Relaxed point defects in AgInS2 (Pna21)

Each is one defect in a periodic cell, named by the atoms that it adds and removes. Nearby atoms may have rearranged, and its site needn't be the most stable one. Unless it was free, the lattice is the bulk crystal's, which may come from another functional.

Cd in place of one In atom (Ag12CdIn11S24, charge -1), relaxed in r2SCAN:
48
Lattice="-7.0493 0 6.7441 0 -8.2986 6.7441 7.0493 8.2986 6.7441" pbc="T T T"
S 0.607 1.075 2.612
Ag -0.641 -1.038 3.427
S -0.523 -5.195 5.856
S -0.617 -1.017 5.949
S -4.04 1.012 5.871
S 3.059 1.002 5.865
S -0.463 3.13 5.904
S 2.934 5.219 5.988
In -2.916 -1.016 6.737
Cd 0.574 -3.103 6.781
Ag 0.657 0.994 6.797
Ag 4.178 3.109 6.787
S -6.553 -3.151 9.246
S -3.034 -0.989 9.226
S 4.039 -1.002 9.231
S 0.513 5.157 9.238
S 4.013 7.299 9.236
S 0.508 -3.135 9.319
S -2.897 3.088 9.348
S 4.136 3.089 9.332
S -2.902 -5.211 9.352
S 0.616 1.056 9.359
In -4.076 -7.241 10.139
In -4.086 1.048 10.127
In 2.98 1.041 10.112
In -0.543 3.101 10.124
In -0.538 -5.162 10.159
Ag -4.155 -3.104 10.188
Ag 2.888 -3.122 10.171
Ag -0.656 -1.068 10.183
In 6.486 3.095 10.173
Ag 2.894 5.182 10.199
S 3.044 1.002 12.594
S -0.477 3.151 12.606
S -4.065 -3.089 12.708
S -0.569 -1.03 12.739
S 2.922 5.23 12.737
S -0.599 7.231 12.72
Ag -6.435 -7.238 13.546
Ag -2.88 -5.182 13.523
In 0.566 -3.095 13.492
In -2.947 -1.076 13.478
In 4.096 -1.037 13.502
Ag 0.672 1.067 13.544
Ag 4.175 3.109 13.548
In 0.573 5.199 13.521
S 0.62 1.07 16.086
Ag -0.625 -1.037 16.909

Cd in place of one In atom (Ag12CdIn11S24, charge +1), loosely relaxed in r2SCAN:
48
Lattice="-7.0493 0 6.7441 0 -8.2986 6.7441 7.0493 8.2986 6.7441" pbc="T T T"
S 0.594 1.017 2.65
Ag -0.672 -1.093 3.287
S -0.789 -2.058 5.725
S -0.827 -4.159 5.766
S 3.116 0.883 5.766
S -3.885 0.954 5.888
S -0.479 3.12 5.919
S 2.95 5.218 6.075
In -3.055 -1.256 6.666
Ag 4.06 3.011 6.758
Ag -6.106 0.568 6.953
Ag 1.123 1.562 6.997
Cd 1.216 -3.168 7.258
S -6.481 -3.092 9.102
S -2.958 -1.035 9.125
S 3.95 -1.03 9.227
S 0.401 5.187 9.215
S -2.952 3.077 9.343
S 4.078 3.091 9.296
S 3.953 7.318 9.262
S -2.883 -5.226 9.352
S 0.607 1.077 9.353
S 0.511 -3.114 9.564
In -4.054 0.984 10.043
Ag 2.803 5.166 10.038
In -4.109 -7.215 10.149
Ag -4.13 -3.1 10.069
In 2.968 1.039 10.149
In -0.594 3.112 10.115
In 6.41 3.305 10.061
In -0.546 -5.221 10.187
Ag -0.68 -0.972 10.242
Ag 2.972 -3.157 10.302
S -3.881 -3.091 12.574
S 3.026 1.057 12.628
S -0.592 3.097 12.593
S 2.72 5.133 12.578
S -0.68 7.295 12.645
S -0.463 -0.947 12.77
In 0.397 5.192 13.383
In 0.563 -3.078 13.477
In -2.81 -1.079 13.505
In 4.046 -0.992 13.534
Ag -2.876 -5.187 13.573
Ag 4.029 3.159 13.583
Ag 0.686 1.171 13.711
S 0.54 1.194 16.265
Ag -0.701 -0.996 16.826

Cd in place of one In atom (Ag12CdIn11S24, atomic moments summing to 0.8 μB), relaxed in r2SCAN:
48
Lattice="-7.0493 0 6.7441 0 -8.2986 6.7441 7.0493 8.2986 6.7441" pbc="T T T"
S 0.595 1.051 2.619
Ag -0.642 -1.102 3.441
S -0.516 -5.206 5.864
S -4.031 1.021 5.885
S 3.039 1.017 5.871
S -0.494 3.146 5.906
S -0.614 -1 5.956
S 2.925 5.222 5.989
Cd 0.555 -3.097 6.781
In -2.924 -1.029 6.759
Ag 0.649 1.036 6.775
Ag 4.173 3.117 6.79
S -6.524 -3.162 9.245
S -3.023 -1.003 9.248
S 4.029 -1.002 9.238
S 0.498 5.169 9.248
S 4.031 7.291 9.246
S -2.904 -5.213 9.343
S 0.517 -3.137 9.315
S 0.607 1.061 9.346
S -2.913 3.081 9.322
S 4.143 3.093 9.337
In -4.074 -7.256 10.139
In -4.09 1.047 10.132
In 2.972 1.047 10.117
In -0.555 3.107 10.127
In -0.534 -5.172 10.153
Ag -4.153 -3.134 10.182
Ag 2.903 -3.135 10.175
Ag -0.63 -1.063 10.167
In 6.491 3.078 10.158
Ag 2.879 5.173 10.175
S 3.054 1.005 12.603
S -0.485 3.143 12.608
S -4.078 -3.076 12.695
S -0.582 -1.021 12.725
S 2.939 5.223 12.723
S -0.579 7.238 12.74
Ag -2.885 -5.143 13.487
In 0.563 -3.073 13.508
In -2.952 -1.052 13.491
In 4.106 -1.041 13.506
Ag 0.681 1.058 13.54
Ag 4.185 3.121 13.539
In 0.58 5.186 13.507
Ag -6.403 -7.216 13.55
S 0.628 1.054 16.083
Ag -0.642 -1.029 16.938
